Relaxed surfaces of Y12AgNb3O28 (P2)

Miller indices refer to the conventional cell with roughly a = 7.4 Å, b = 7.5 Å, c = 10.4 Å, beta = 90.1°. A slab's termination, or an adsorbate's site, needn't be the most stable one. Unless it was free, the lattice is the bulk crystal's, which may come from another functional.

A (10-1) slab (2 Ag, 6 Nb, 56 O and 24 Y atoms), relaxed in r2SCAN with the first 38 atoms held:
88
Lattice="7.4826 0 0 0 12.8392 0 0 0 26.5901" pbc="T T F"
O 3.82 8.521 11.045
O 0.076 2.007 11.096
O 5.367 5.446 11.171
O 2.287 5.474 11.226
Y 5.817 7.626 11.63
Y 1.831 7.671 11.714
Y 1.831 0.9 11.836
Y 0.028 4.286 11.775
Ag 3.824 4.286 11.775
Nb 0.104 10.705 11.775
Y 4.063 10.705 11.775
Y 5.817 0.945 11.92
O 2.287 3.098 12.324
O 5.367 3.126 12.378
O 3.82 0.051 12.505
O 0.076 6.564 12.454
O 6.027 9.753 12.666
O 1.443 9.784 12.791
O 0.081 12.359 12.881
O 3.815 4.728 13.71
O 5.158 7.346 13.775
O 2.295 7.377 13.914
O 0.077 4.264 14.095
O 3.825 10.598 14.126
O 1.62 1.163 14.199
O 6.216 1.29 14.272
Y 2.084 3.339 14.65
Y 5.559 3.406 14.726
Nb 0.062 0.009 14.805
Y 3.579 0.009 14.805
Y 0.321 6.429 14.805
Nb 3.837 6.429 14.805
Y 5.559 9.451 14.883
Y 2.084 9.518 14.96
O 6.216 11.568 15.337
O 1.62 11.695 15.41
O 3.825 2.259 15.484
O 0.077 8.593 15.514
O 3.826 0.355 7.611
O 2.294 3.113 7.949
O 5.358 3.06 7.879
O 1.571 9.656 7.924
O 0.038 0.063 8.226
O 6.888 6.989 8.236
O 6.092 9.713 8.338
O 3.962 6.474 8.367
Nb 3.863 2.038 8.527
Y 2.029 11.992 8.583
Nb 0.115 8.633 8.66
Y 5.555 12.012 8.737
Y 5.587 5.097 8.827
Y 3.521 8.629 8.813
Y 0.352 2.155 8.901
Y 2.177 5.271 9.004
O 3.739 10.838 9.436
O 0.133 4.374 9.515
O 1.721 7.505 9.451
O 2.293 1.151 9.66
O 5.082 1.181 9.811
O 3.806 3.862 9.837
O 7.435 8.954 10.618
O 1.394 11.569 10.702
O 6.009 11.636 10.892
O 2.298 5.485 15.706
O 5.21 5.544 15.817
O 3.817 8.167 15.78
O 0.081 0.503 16.704
O 1.394 3.079 16.809
O 6.064 3.111 16.907
O 3.839 12.719 17.074
O 0.106 6.337 17.153
O 2.288 9.713 17.341
O 5.369 9.726 17.266
Y 5.899 11.957 17.58
Y 4.08 2.146 17.68
Y 1.774 11.993 17.66
Y 7.441 8.572 17.755
Y 1.864 5.107 17.891
Ag 3.852 8.49 17.892
Y 5.796 5.178 17.953
Nb 0.113 2.244 18.082
O 0.092 10.785 18.345
O 3.83 4.219 18.351
O 2.365 7.295 18.474
O 5.45 7.387 18.483
O 1.606 1.213 18.714
O 5.987 1.198 18.651
O 0.097 3.947 18.961

A (101) slab (2 Ag, 6 Nb, 56 O and 24 Y atoms), relaxed in r2SCAN with the first 39 atoms held:
88
Lattice="7.4826 0 0 0 12.8487 0 0 0 26.5435" pbc="T T F"
O 3.82 2.169 11.013
O 2.295 5.255 11.139
O 0.076 8.673 11.085
O 5.158 5.135 11.214
Y 1.831 3.083 11.592
Y 5.817 3.018 11.662
Y 0.321 6.411 11.737
Nb 3.837 6.411 11.737
Nb 0.062 12.835 11.737
Y 3.579 12.835 11.737
Y 5.817 9.803 11.813
Y 1.831 9.738 11.883
O 2.295 7.566 12.336
O 5.158 7.686 12.261
O 0.076 4.148 12.39
O 3.82 10.652 12.462
O 1.62 0.94 12.625
O 6.216 0.914 12.769
O 0.081 11.183 12.838
O 3.815 5.943 13.705
O 2.287 3.352 13.827
O 5.367 3.31 13.871
O 0.077 6.461 14.015
O 3.825 0.093 14.085
O 1.443 9.424 14.233
O 6.027 9.532 14.162
Y 5.559 7.34 14.615
Y 2.084 7.291 14.703
Y 2.084 1.239 14.827
Y 0.028 4.265 14.765
Ag 3.824 4.265 14.765
Nb 0.104 10.689 14.765
Y 4.063 10.689 14.765
Y 5.559 1.189 14.916
O 1.443 11.954 15.297
O 3.825 8.436 15.445
O 6.027 11.846 15.368
O 0.077 2.069 15.515
O 5.367 5.219 15.659
O 3.818 10.35 7.678
O 6.081 1.041 7.872
O 5.492 7.546 7.939
O 2.112 7.626 7.91
O 0.692 3.728 8.104
O 0.108 10.673 8.189
O 1.586 1.044 8.307
O 3.681 4.225 8.359
Y 5.6 11.527 8.536
Nb 0.038 2.076 8.598
Y 2.021 5.569 8.73
Ag 3.821 8.589 8.69
Y 2.084 11.537 8.675
Y 4.117 2.052 8.778
Y 0.023 8.544 8.84
Y 5.473 5.44 8.956
O 5.927 3.184 9.415
O 3.907 12.718 9.408
O 0.028 6.267 9.533
O 5.352 9.533 9.628
O 2.333 9.519 9.703
O 3.801 6.871 9.791
O 0.213 1.74 10.577
O 6.241 11.956 10.682
O 1.634 11.903 10.859
O 2.273 5.155 15.698
O 3.887 2.503 15.869
O 6.293 7.569 16.731
O 0.069 10.185 16.664
O 1.613 7.565 16.879
O 3.766 10.794 17.003
O 2.2 1.037 17.105
O 0.142 4.382 17.124
Y 1.711 11.638 17.512
Y 3.562 8.552 17.636
Y 0.396 2.167 17.723
Y 5.801 11.498 17.714
Nb 3.791 2.224 17.844
Y 5.818 5.586 17.823
Y 1.871 5.556 17.91
Nb 0.047 8.46 18.028
O 4.588 0.598 18.21
O 5.25 3.332 18.197
O 7.451 12.836 18.172
O 3.849 6.457 18.307
O 2.323 3.213 18.594
O 1.628 9.505 18.604
O 6.004 9.451 18.665
O 0.085 6.757 18.917

A (011) slab (2 Ag, 6 Nb, 56 O and 24 Y atoms), relaxed in r2SCAN with the first 36 atoms held:
88
Lattice="7.422 0 0 0.0082 12.8791 0 0 0 27.3719" pbc="T T F"
O 0.177 6.411 11.543
O 0.176 12.851 11.536
O 5.564 3.48 11.741
O 5.552 9.934 11.721
O 1.849 3.41 11.785
O 1.882 9.845 11.786
Y 7.418 2.161 12.38
Y 5.521 5.606 12.354
Y 5.517 12.037 12.376
Y 7.422 8.711 12.535
Y 3.707 2.442 12.774
Y 1.81 5.439 12.79
Y 3.711 8.881 12.774
Y 1.8 11.886 12.795
O 1.85 1.128 13.42
O 5.565 1.192 13.368
O 1.87 7.544 13.427
O 5.54 7.635 13.364
O 3.884 4.635 13.622
O 3.891 11.077 13.632
O 7.184 11.071 13.626
O 7.113 4.794 13.74
O 3.53 2.531 15.123
O 0.238 8.976 15.121
O 3.531 8.98 15.129
O 1.85 5.055 15.21
O 1.835 11.527 15.178
O 0.301 2.592 15.312
Y 1.893 1.017 15.63
Y 5.603 1.484 15.614
Nb 3.707 4.489 15.642
Nb 7.418 4.465 15.608
Y 1.905 7.48 15.629
Y 5.622 7.925 15.622
Nb 3.711 10.924 15.635
Ag 7.422 10.916 15.624
O 6.55 0.746 7.977
O 0.279 4.601 8.976
O 1.918 7.233 8.975
O 1.875 0.691 9.095
O 3.403 4.742 9.103
O 0.285 11.099 9.098
O 3.428 11.17 9.097
O 4.132 8.408 9.306
Nb 7.386 0.152 9.402
Ag 0.05 6.563 9.387
O 4.071 1.998 9.488
Y 1.855 9.562 9.536
Y 1.868 3.129 9.561
Y 5.701 3.576 9.558
Nb 3.645 6.56 9.642
Y 5.628 10.063 9.565
Nb 3.652 0.123 9.698
O 5.554 5.941 9.817
O 7.253 8.536 9.863
O 7.325 2.155 10.109
O 5.519 12.342 10.063
O 3.42 0.083 11.518
O 3.458 6.552 11.478
O 4.054 12.76 15.799
O 5.559 3.975 15.897
O 7.226 6.423 16.066
O 5.57 10.301 16.053
O 7.236 12.858 16.145
O 3.96 6.416 16.157
O 3.349 4.065 17.428
O 3.397 10.724 17.513
O 0.205 4.271 17.584
O 0.191 10.691 17.666
O 1.921 1.296 17.803
O 5.444 1.43 17.771
O 1.72 7.86 17.83
O 5.803 7.96 17.877
Y 7.403 6.363 18.364
Y 5.359 10.033 18.452
Y 7.383 0.216 18.611
Y 3.747 6.772 18.66
Y 3.679 0.379 18.908
Y 5.518 3.326 18.868
Y 1.958 9.89 18.87
Y 1.83 3.326 18.968
O 5.498 5.517 19.196
O 5.532 11.994 19.324
O 1.913 5.584 19.391
O 3.76 8.862 19.517
O 7.35 2.288 19.597
O 1.82 11.997 19.551
O 3.714 2.374 19.765

A (100) slab (2 Ag, 6 Nb, 56 O and 24 Y atoms), relaxed in r2SCAN with the first 38 atoms held:
88
Lattice="7.4826 0 0 0 10.4824 0 0 0 30.6888" pbc="T T F"
O 1.443 3.893 11.896
O 5.158 9.13 11.91
O 0.077 1.348 13.43
Y 5.559 2.412 13.411
Y 1.831 7.673 13.403
O 0.076 9.004 13.44
O 3.815 0.746 13.477
Y 2.084 2.423 13.512
O 3.825 3.786 13.456
O 0.081 5.943 13.458
O 3.82 6.593 13.459
Y 5.817 7.661 13.498
O 6.216 3.877 15.005
O 1.62 3.938 15.138
O 2.287 9.184 15.072
O 5.367 9.175 15.133
Nb 0.062 5.23 15.311
Y 3.579 5.23 15.311
Y 0.028 10.471 15.311
Ag 3.824 10.471 15.311
O 2.287 1.275 15.55
O 5.367 1.284 15.489
O 1.62 6.521 15.484
O 6.216 6.582 15.617
Y 5.817 2.798 17.124
Y 2.084 8.036 17.109
O 3.815 9.713 17.145
O 0.076 1.455 17.182
Y 1.831 2.786 17.219
O 3.82 3.866 17.163
O 0.081 4.517 17.164
O 3.825 6.673 17.166
Y 5.559 8.047 17.21
O 0.077 9.112 17.192
O 5.158 1.329 18.712
O 1.443 6.566 18.725
O 2.295 1.274 18.843
O 6.027 6.519 18.846
O 2.023 0.117 7.439
Ag 4.165 0.383 7.72
O 2.437 1.448 7.743
O 5.562 9.405 7.803
O 5.692 1.66 7.88
Y 7.306 0.175 8.161
O 0.112 4.437 9.664
O 0.114 9.105 9.742
O 0.125 1.466 9.839
Y 5.814 2.892 9.767
O 3.83 6.833 9.827
Y 5.456 8.202 9.838
O 3.707 9.736 9.786
Y 1.847 2.886 9.949
O 3.819 3.73 9.96
Y 2.127 8.1 9.952
O 5.239 1.315 11.275
O 1.528 6.547 11.334
O 6.106 6.574 11.319
O 2.295 1.294 11.43
Nb 0.073 5.22 11.435
Nb 3.844 0.03 11.551
Y 4.006 5.268 11.568
Y 0.296 10.471 11.697
O 6.046 3.987 11.807
O 2.254 9.205 11.845
Y 4.033 5.244 18.948
Nb 0.097 5.197 18.96
Y 0.312 10.46 19.049
Nb 3.828 0.069 19.241
O 6.025 3.948 19.192
O 1.485 3.93 19.327
O 2.313 9.19 19.262
O 5.104 9.1 19.377
O 0.087 1.487 20.635
Y 1.738 7.622 20.738
O 0.033 8.873 20.747
Y 5.626 2.406 20.781
O 3.779 6.612 20.816
Y 5.838 7.598 20.844
Y 2.019 2.432 20.919
O 3.84 3.828 20.872
O 0.053 5.921 20.853
O 3.832 0.848 20.999
O 6.458 3.737 22.412
Y 3.529 5.228 22.476
O 1.673 3.933 22.616
Nb 0.062 5.239 22.623
O 1.679 6.494 22.801
O 5.996 6.331 22.956
